Relaxed structures: Pnnm PtO2(100) on Pn-3m SiC2N4(100)

6 cells of PtO2(100) on 2 of SiC2N4(100), with [010] along [011]; the film is strained by +3.8% and −0.8% in the plane and −2.2% along its normal. The learned potential PET-MAD placed the film on the substrate, for up to three pairs of terminations. DFT then relaxed up to 6 Å on each side of the interface, with the rest of the substrate held and the rest of the film rigid, and the same atoms of each slab alone.

The interface (24 C, 48 N, 120 O, 60 Pt and 12 Si atoms), relaxed in r2SCAN+rVV10:
264
Lattice="6.6394 6.6394 0 -6.6394 6.6394 0 0 0 53.76" pbc="T T F"
N -0.395 7.003 6.581
N 6.245 7.003 6.581
C -0.685 1.145 7.402
C -0.685 7.785 7.402
N -0.926 2.079 8.282
N -0.926 8.718 8.282
Si -2.16 2.368 9.248
Si -2.16 9.007 9.248
N -3.487 8.047 9.487
N 3.153 8.047 9.487
N -2.256 3.797 10.114
C -4.54 7.896 10.074
C 2.099 7.896 10.074
N -2.256 10.436 10.114
C -1.523 4.765 10.258
C -1.523 11.404 10.258
N -0.893 5.757 10.439
N 5.746 5.757 10.439
N 1.054 1.085 10.625
N 1.054 7.724 10.625
Si -6.588 6.684 11.51
Si 0.052 6.684 11.51
N -0.966 0.966 12.44
N -5.673 5.674 12.44
N 0.966 5.673 12.44
N -0.966 7.605 12.44
C -1.66 1.66 13.134
C -4.98 4.98 13.134
C 1.66 4.98 13.134
C -1.66 8.299 13.134
N -2.354 2.354 13.828
N -4.286 4.286 13.828
N 2.354 4.286 13.828
N -2.354 8.993 13.828
Si -3.32 3.32 14.794
Si 3.32 3.32 14.794
N 2.354 2.354 15.76
N -2.354 4.286 15.76
N 4.286 4.286 15.76
N 2.354 8.993 15.76
C 1.66 1.66 16.454
C -1.66 4.98 16.454
C 4.98 4.98 16.454
C 1.66 8.299 16.454
N 0.966 0.966 17.148
N -0.966 5.674 17.148
N 5.673 5.673 17.148
N 0.966 7.605 17.148
Si 0 0 18.114
Si 0 6.639 18.114
N -0.966 0.966 19.08
N -5.673 5.674 19.08
N 0.966 5.673 19.08
N -0.966 7.605 19.08
C -1.66 1.66 19.774
C -4.98 4.98 19.774
C 1.66 4.98 19.774
C -1.66 8.299 19.774
N -2.354 2.354 20.468
N -4.286 4.286 20.468
N 2.354 4.286 20.468
N -2.354 8.993 20.468
Si 3.173 9.819 21.42
Si -3.383 9.891 21.438
N -4.382 8.713 22.133
N 2.037 8.764 22.05
C -4.68 7.602 22.467
N -2.699 4.055 22.637
N 4.125 4.164 22.572
C 1.547 7.814 22.615
N -5.022 6.467 22.759
C -2.1 4.981 23.115
N 1.011 6.876 23.126
C -1.682 11.505 23.085
N 0.653 4.224 23.623
N -1.508 5.924 23.617
N -0.877 12.259 23.604
Si 0.744 12.44 24.041
Si 0.136 5.787 24.076
C 1.411 3.592 24.347
C 2.036 9.934 24.743
N 1.242 10.92 24.74
N 2.168 2.937 25.029
N 2.77 9.032 25.01
O -5.521 6.754 25.368
O -0.969 2.446 25.621
O 2.5 5.786 25.7
O 0.195 8.009 25.651
O -1.881 10.271 25.839
O -2.964 4.848 25.891
Pt 0.652 6.2 26.331
Pt -0.502 0.781 26.519
Pt -2.619 3.008 26.518
Pt 2.952 4.028 26.509
Pt -4.798 5.185 26.561
Pt -1.436 8.509 26.614
O 1.054 4.383 27.106
O -1.189 6.597 27.086
O 4.319 7.72 27.145
O -0.099 12.168 27.148
O -3.299 8.825 27.228
O 2.341 10.154 27.456
O 0.542 1.638 28.078
O -1.668 3.83 28.084
O 3.827 5.006 28.075
O -3.941 6.09 28.133
O 1.667 7.27 28.083
O -0.573 9.413 28.15
Pt 0.204 3.531 28.698
Pt -2.027 5.726 28.697
Pt 3.489 6.875 28.741
Pt -4.228 7.964 28.738
Pt -0.936 11.312 28.728
Pt 1.31 9.09 28.784
O 2.099 3.228 29.321
O -0.124 5.429 29.305
O 5.401 6.547 29.341
O -2.332 7.62 29.343
O 3.195 8.755 29.372
O 0.937 10.991 29.374
O -0.669 2.671 30.309
O -2.889 4.884 30.312
O 2.633 5.99 30.318
O -5.113 7.101 30.324
O 0.42 8.186 30.321
O -1.793 10.418 30.32
Pt -0.361 0.776 30.921
Pt -2.567 2.993 30.926
Pt 2.958 4.096 30.919
Pt -4.791 5.21 30.924
Pt 0.74 6.3 30.914
Pt -1.469 8.516 30.92
O 1.059 4.409 31.509
O -1.154 6.622 31.509
O 4.379 7.729 31.509
O -3.367 8.835 31.509
O 2.166 9.942 31.509
O -0.048 12.155 31.509
O 0.503 1.642 32.515
O -1.71 3.855 32.515
O 3.823 4.962 32.515
O -3.923 6.068 32.515
O 1.61 7.175 32.515
O -0.603 9.388 32.515
Pt 0.195 3.546 33.113
Pt -2.018 5.759 33.113
Pt 3.515 6.866 33.113
Pt -4.231 7.972 33.113
Pt 1.302 9.079 33.113
Pt -0.911 11.292 33.113
O 2.102 3.239 33.707
O -0.111 5.452 33.707
O 5.422 6.558 33.707
O -2.324 7.665 33.707
O 3.208 8.771 33.707
O 0.995 10.985 33.707
O -0.666 2.688 34.72
O -2.879 4.901 34.72
O 2.654 6.008 34.72
O -5.093 7.114 34.72
O 0.44 8.221 34.72
O -1.773 10.434 34.72
Pt -0.358 0.781 35.314
Pt -2.571 2.995 35.314
Pt 2.962 4.101 35.314
Pt -4.784 5.208 35.314
Pt 0.748 6.314 35.314
Pt -1.465 8.527 35.314
O 1.059 4.409 35.911
O -1.154 6.622 35.911
O 4.379 7.729 35.911
O -3.367 8.835 35.911
O 2.166 9.942 35.911
O -0.048 12.155 35.911
O 0.503 1.642 36.918
O -1.71 3.855 36.918
O 3.823 4.962 36.918
O -3.923 6.068 36.918
O 1.61 7.175 36.918
O -0.603 9.388 36.918
Pt 0.195 3.546 37.516
Pt -2.018 5.759 37.516
Pt 3.515 6.866 37.516
Pt -4.231 7.972 37.516
Pt 1.302 9.079 37.516
Pt -0.911 11.292 37.516
O 2.102 3.239 38.11
O -0.111 5.452 38.11
O 5.422 6.558 38.11
O -2.324 7.665 38.11
O 3.208 8.771 38.11
O 0.995 10.985 38.11
O -0.666 2.688 39.123
O -2.879 4.901 39.123
O 2.654 6.008 39.123
O -5.093 7.114 39.123
O 0.44 8.221 39.123
O -1.773 10.434 39.123
Pt -0.358 0.781 39.717
Pt -2.571 2.995 39.717
Pt 2.962 4.101 39.717
Pt -4.784 5.208 39.717
Pt 0.748 6.314 39.717
Pt -1.465 8.527 39.717
O 1.059 4.409 40.314
O -1.154 6.622 40.314
O 4.379 7.729 40.314
O -3.367 8.835 40.314
O 2.166 9.942 40.314
O -0.048 12.155 40.314
O 0.503 1.642 41.321
O -1.71 3.855 41.321
O 3.823 4.962 41.321
O -3.923 6.068 41.321
O 1.61 7.175 41.321
O -0.603 9.388 41.321
Pt 0.195 3.546 41.919
Pt -2.018 5.759 41.919
Pt 3.515 6.866 41.919
Pt -4.231 7.972 41.919
Pt 1.302 9.079 41.919
Pt -0.911 11.292 41.919
O 2.089 3.226 42.534
O -0.124 5.439 42.534
O 5.409 6.546 42.534
O -2.337 7.652 42.534
O 3.196 8.759 42.534
O 0.982 10.972 42.534
O -0.673 2.683 43.507
O -2.886 4.896 43.507
O 2.647 6.003 43.507
O -5.099 7.109 43.507
O 0.434 8.216 43.507
O -1.779 10.429 43.507
Pt -0.361 0.78 44.126
Pt -2.575 2.994 44.126
Pt 2.958 4.1 44.126
Pt -4.788 5.207 44.126
Pt 0.745 6.313 44.126
Pt -1.468 8.526 44.126
O 1.059 4.415 44.754
O -1.154 6.628 44.754
O 4.379 7.735 44.754
O -3.367 8.841 44.754
O 2.166 9.948 44.754
O -0.047 12.161 44.754
O 0.477 1.621 45.722
O -1.736 3.834 45.722
O 3.797 4.94 45.722
O -3.949 6.047 45.722
O 1.584 7.154 45.722
O -0.63 9.367 45.722
Pt 0.178 3.538 46.294
Pt -2.035 5.751 46.294
Pt 3.498 6.857 46.294
Pt -4.248 7.964 46.294
Pt 1.285 9.07 46.294
Pt -0.929 11.284 46.294
O 1.889 3.037 47.123
O -0.324 5.25 47.123
O 5.209 6.356 47.123
O -2.537 7.463 47.123
O 2.996 8.57 47.123
O 0.783 10.783 47.123

The strained slab of Pnnm PtO2(100) alone (120 O and 60 Pt atoms), relaxed in r2SCAN+rVV10:
180
Lattice="6.6394 6.6394 0 -6.6394 6.6394 0 0 0 34.56" pbc="T T F"
O -0.848 2.488 6.544
O -3.062 4.701 6.544
O 2.471 5.807 6.544
O -5.274 6.914 6.544
O 0.258 8.021 6.544
O -1.955 10.234 6.544
Pt -0.315 0.809 7.42
Pt -2.528 3.022 7.421
Pt 3.005 4.129 7.42
Pt -4.741 5.235 7.42
Pt 0.792 6.342 7.42
Pt -1.421 8.555 7.421
O 1.105 4.44 8
O -1.108 6.653 8
O 4.425 7.76 8
O -3.321 8.866 8
O 2.212 9.973 8
O -0.002 12.186 8
O 0.583 1.7 8.977
O -1.631 3.913 8.978
O 3.902 5.02 8.977
O -3.844 6.126 8.977
O 1.689 7.232 8.977
O -0.524 9.446 8.978
Pt 0.26 3.591 9.588
Pt -1.953 5.804 9.588
Pt 3.579 6.91 9.588
Pt -4.166 8.017 9.588
Pt 1.366 9.123 9.587
Pt -0.847 11.337 9.588
O 2.153 3.271 10.195
O -0.06 5.484 10.195
O 5.473 6.591 10.195
O -2.273 7.697 10.195
O 3.26 8.804 10.195
O 1.047 11.017 10.195
O -0.614 2.715 11.183
O -2.827 4.928 11.183
O 2.706 6.035 11.183
O -5.04 7.142 11.183
O 0.492 8.248 11.183
O -1.721 10.461 11.183
Pt -0.296 0.821 11.783
Pt -2.509 3.034 11.783
Pt 3.024 4.14 11.783
Pt -4.722 5.247 11.783
Pt 0.811 6.353 11.783
Pt -1.402 8.567 11.783
O 1.124 4.453 12.369
O -1.089 6.666 12.369
O 4.443 7.772 12.369
O -3.302 8.879 12.369
O 2.23 9.985 12.369
O 0.017 12.199 12.369
O 0.568 1.686 13.375
O -1.645 3.899 13.375
O 3.888 5.005 13.375
O -3.858 6.112 13.375
O 1.675 7.219 13.375
O -0.538 9.432 13.375
Pt 0.26 3.59 13.973
Pt -1.953 5.803 13.973
Pt 3.58 6.909 13.973
Pt -4.166 8.016 13.973
Pt 1.367 9.123 13.973
Pt -0.847 11.336 13.973
O 2.167 3.282 14.567
O -0.047 5.495 14.567
O 5.486 6.602 14.567
O -2.26 7.708 14.567
O 3.273 8.815 14.567
O 1.06 11.028 14.567
O -0.602 2.731 15.58
O -2.815 4.945 15.58
O 2.718 6.051 15.58
O -5.028 7.158 15.58
O 0.505 8.264 15.58
O -1.708 10.477 15.58
Pt -0.293 0.825 16.174
Pt -2.507 3.038 16.174
Pt 3.026 4.145 16.174
Pt -4.72 5.251 16.174
Pt 0.813 6.358 16.174
Pt -1.4 8.571 16.174
O 1.124 4.453 16.772
O -1.089 6.666 16.772
O 4.443 7.772 16.772
O -3.302 8.879 16.772
O 2.23 9.985 16.772
O 0.017 12.199 16.772
O 0.568 1.686 17.778
O -1.645 3.899 17.778
O 3.888 5.005 17.778
O -3.858 6.112 17.778
O 1.675 7.219 17.778
O -0.538 9.432 17.778
Pt 0.26 3.59 18.376
Pt -1.953 5.803 18.376
Pt 3.58 6.909 18.376
Pt -4.166 8.016 18.376
Pt 1.367 9.123 18.376
Pt -0.847 11.336 18.376
O 2.167 3.282 18.97
O -0.047 5.495 18.97
O 5.486 6.602 18.97
O -2.26 7.708 18.97
O 3.273 8.815 18.97
O 1.06 11.028 18.97
O -0.602 2.731 19.983
O -2.815 4.945 19.983
O 2.718 6.051 19.983
O -5.028 7.158 19.983
O 0.505 8.264 19.983
O -1.708 10.477 19.983
Pt -0.293 0.825 20.577
Pt -2.507 3.038 20.577
Pt 3.026 4.145 20.577
Pt -4.72 5.251 20.577
Pt 0.813 6.358 20.577
Pt -1.4 8.571 20.577
O 1.124 4.453 21.175
O -1.089 6.666 21.175
O 4.443 7.772 21.175
O -3.302 8.879 21.175
O 2.23 9.985 21.175
O 0.017 12.199 21.175
O 0.568 1.686 22.181
O -1.645 3.899 22.181
O 3.888 5.005 22.181
O -3.858 6.112 22.181
O 1.675 7.219 22.181
O -0.538 9.432 22.181
Pt 0.26 3.59 22.779
Pt -1.953 5.803 22.779
Pt 3.58 6.909 22.779
Pt -4.166 8.016 22.779
Pt 1.367 9.123 22.779
Pt -0.847 11.336 22.779
O 2.154 3.27 23.394
O -0.059 5.483 23.394
O 5.473 6.589 23.394
O -2.272 7.696 23.394
O 3.26 8.802 23.394
O 1.047 11.016 23.394
O -0.608 2.727 24.368
O -2.821 4.94 24.368
O 2.712 6.046 24.368
O -5.034 7.153 24.368
O 0.499 8.259 24.368
O -1.715 10.473 24.368
Pt -0.297 0.824 24.986
Pt -2.51 3.037 24.986
Pt 3.023 4.144 24.986
Pt -4.723 5.25 24.986
Pt 0.81 6.357 24.986
Pt -1.403 8.57 24.986
O 1.124 4.459 25.614
O -1.089 6.672 25.614
O 4.444 7.778 25.614
O -3.302 8.885 25.614
O 2.231 9.992 25.614
O 0.017 12.205 25.614
O 0.542 1.664 26.583
O -1.671 3.877 26.583
O 3.861 4.984 26.583
O -3.885 6.091 26.583
O 1.648 7.197 26.583
O -0.565 9.41 26.583
Pt 0.243 3.581 27.154
Pt -1.97 5.794 27.154
Pt 3.562 6.901 27.154
Pt -4.184 8.007 27.154
Pt 1.349 9.114 27.154
Pt -0.864 11.327 27.154
O 1.954 3.08 27.983
O -0.259 5.293 27.983
O 5.274 6.4 27.983
O -2.472 7.507 27.983
O 3.061 8.613 27.983
O 0.848 10.826 27.983
